Relaxed surfaces of LiTeIn3P3AlS (Imm2)

Miller indices refer to the conventional cell with roughly a = 4.1 Å, b = 4.1 Å, c = 29.6 Å. A slab's termination, or an adsorbate's site, needn't be the most stable one. Unless it was free, the lattice is the bulk crystal's, which may come from another functional.

A (010) slab (6 Al, 18 In, 6 Li, 18 P, 6 S and 6 Te atoms), relaxed in r2SCAN+rVV10 with the first 20 atoms held:
60
Lattice="4.1294 0 0 0 29.5121 0 0 0 24.5294" pbc="T T F"
Al 2.065 2.468 11.246
P 0 3.687 11.246
In 2.065 8.196 11.246
P 0 9.676 11.246
Li 2.065 14.756 11.246
S 0 16.05 11.246
In 2.065 19.964 11.246
P 0 21.442 11.246
In 2.065 25.942 11.246
Te 0 27.75 11.246
Li 0 0 13.284
S 2.065 1.294 13.284
In 0 5.208 13.284
P 2.065 6.686 13.284
In 0 11.186 13.284
Te 2.065 12.994 13.284
Al 0 17.224 13.284
P 2.065 18.443 13.284
In 0 22.952 13.284
P 2.065 24.432 13.284
Te 0 27.712 6.588
P 0 9.779 6.864
P 0 21.576 6.856
P 0 3.67 7.035
Li 2.065 15.055 7.235
S 0 16.054 7.379
In 2.065 8.55 7.504
In 2.065 20.291 7.55
In 2.065 26.233 7.583
Al 2.065 2.776 7.779
Li 0 29.397 9.034
In 0 5.18 9.143
In 0 11.125 9.065
Te 2.065 12.939 9.064
In 0 22.82 9.07
P 2.065 6.66 9.181
Al 0 17.193 9.206
P 2.065 18.453 9.237
P 2.065 24.382 9.205
S 2.065 1.15 9.355
S 0 15.906 15.174
Al 2.065 2.437 15.323
P 0 3.697 15.292
P 0 9.626 15.324
P 0 21.416 15.348
In 2.065 19.936 15.386
In 2.065 8.064 15.459
Li 2.065 14.641 15.495
In 2.065 25.881 15.464
Te 0 27.695 15.465
Al 0 17.532 16.75
In 0 11.477 16.946
In 0 5.535 16.979
In 0 23.307 17.025
S 2.065 1.298 17.151
Li 0 0.299 17.295
P 2.065 18.426 17.494
P 2.065 6.82 17.673
P 2.065 24.535 17.665
Te 2.065 12.956 17.942

A (011) slab (3 Al, 9 In, 3 Li, 9 P, 3 S and 3 Te atoms), relaxed in r2SCAN+rVV10 with the first 10 atoms held:
30
Lattice="4.1294 0 0 -2.0647 14.8961 0 0 0 25.7573" pbc="T T F"
Li 2.065 14.338 11.207
S 2.065 0.724 11.384
In 0 4.602 11.92
P 2.065 6.065 12.122
In 0 10.523 12.738
Te 2.065 12.314 12.985
Al 2.065 1.609 13.564
P 0 2.816 13.731
In 2.065 7.282 14.347
P 0 8.748 14.55
Li 0 0.519 7.068
S 2.065 1.16 7.616
P 2.065 6.811 7.788
In 0 5.459 8.299
Te 2.065 12.835 8.428
In 0 11.219 9.1
Al 2.065 2.145 9.56
P 0 3.388 9.7
In 2.065 7.722 10.171
P 0 9.219 10.52
S 2.065 0.027 15.204
Li 2.065 13.574 15.437
In 0 3.995 16.033
P 2.065 5.469 16.167
In 0 9.921 16.926
Al 2.065 1.384 17.014
Te 2.065 11.693 17.398
P 0 2.185 17.869
In 2.065 7.117 18.089
P 0 8.24 18.887

A (1 1 10) slab (5 Al, 15 In, 5 Li, 15 P, 5 S and 5 Te atoms), relaxed in r2SCAN+rVV10 with the first 10 atoms held:
50
Lattice="5.802 0 0 -0.1896 20.6906 0 0 0 23.1334" pbc="T T F"
P 4.219 1.361 11.341
P 4.067 17.88 11.307
In 5.499 19.982 11.34
In 5.65 3.455 11.365
P 4.181 5.527 11.368
In 5.612 7.621 11.392
Al 5.537 15.994 11.488
Te 4.143 9.927 11.625
S 4.105 14.14 11.699
Li 5.575 12.2 11.826
Te 3.922 14.155 6.874
P 4.032 5.47 6.976
P 3.93 9.647 6.96
P 4.198 1.176 7.074
In 5.272 3.393 7.631
In 5.223 7.61 7.622
In 5.031 11.831 7.58
Li 5.447 16.146 7.749
S 3.91 18.09 7.656
Al 5.031 19.996 7.944
In 2.772 1.3 9.204
In 2.763 5.526 9.199
In 2.717 9.719 9.218
P 1.353 3.406 9.295
P 1.288 7.598 9.315
P 1.162 19.863 9.253
Te 1.224 12.044 9.478
Li 2.853 14.241 9.454
Al 2.539 17.907 9.479
S 1.159 16.08 9.631
P 1.354 3.466 13.432
P 1.205 15.908 13.361
P 1.184 20.005 13.409
In 2.836 1.392 13.509
In 2.812 5.568 13.534
In 2.693 17.953 13.494
Al 2.691 14.039 13.575
S 1.314 12.181 13.67
Te 1.274 7.818 13.76
Li 2.721 10.179 14.045
Al 5.278 12.154 14.998
In 5.166 15.966 15.066
In 5.133 19.993 15.102
In 5.39 3.318 15.195
Li 5.174 8.035 15.645
S 4.506 10.266 15.623
P 3.901 13.914 15.597
P 4.037 1.328 15.786
P 3.873 17.968 15.778
Te 4.01 5.512 16.077
